Relaxed surfaces of V2NAu3 (P-3m1)

Miller indices refer to the conventional cell with roughly a = 2.9 Å, c = 22.7 Å. A slab's termination, or an adsorbate's site, needn't be the most stable one. Unless it was free, the lattice is the bulk crystal's, which may come from another functional.

A (0001) slab (6 Au, 2 N and 4 V atoms), relaxed in PBEsol:
12
Lattice="2.8855 0 0 -1.4428 2.4989 0 0 0 34.8913" pbc="T T F"
Au 0 1.666 7.282
Au 0 0 9.668
Au 1.443 0.833 12.039
V 0 1.666 14.228
N 0 0 15.275
V 1.443 0.833 16.336
V 0 1.666 18.555
N 0 0 19.616
V 1.443 0.833 20.663
Au 0 1.666 22.852
Au 0 0 25.224
Au 1.443 0.833 27.609
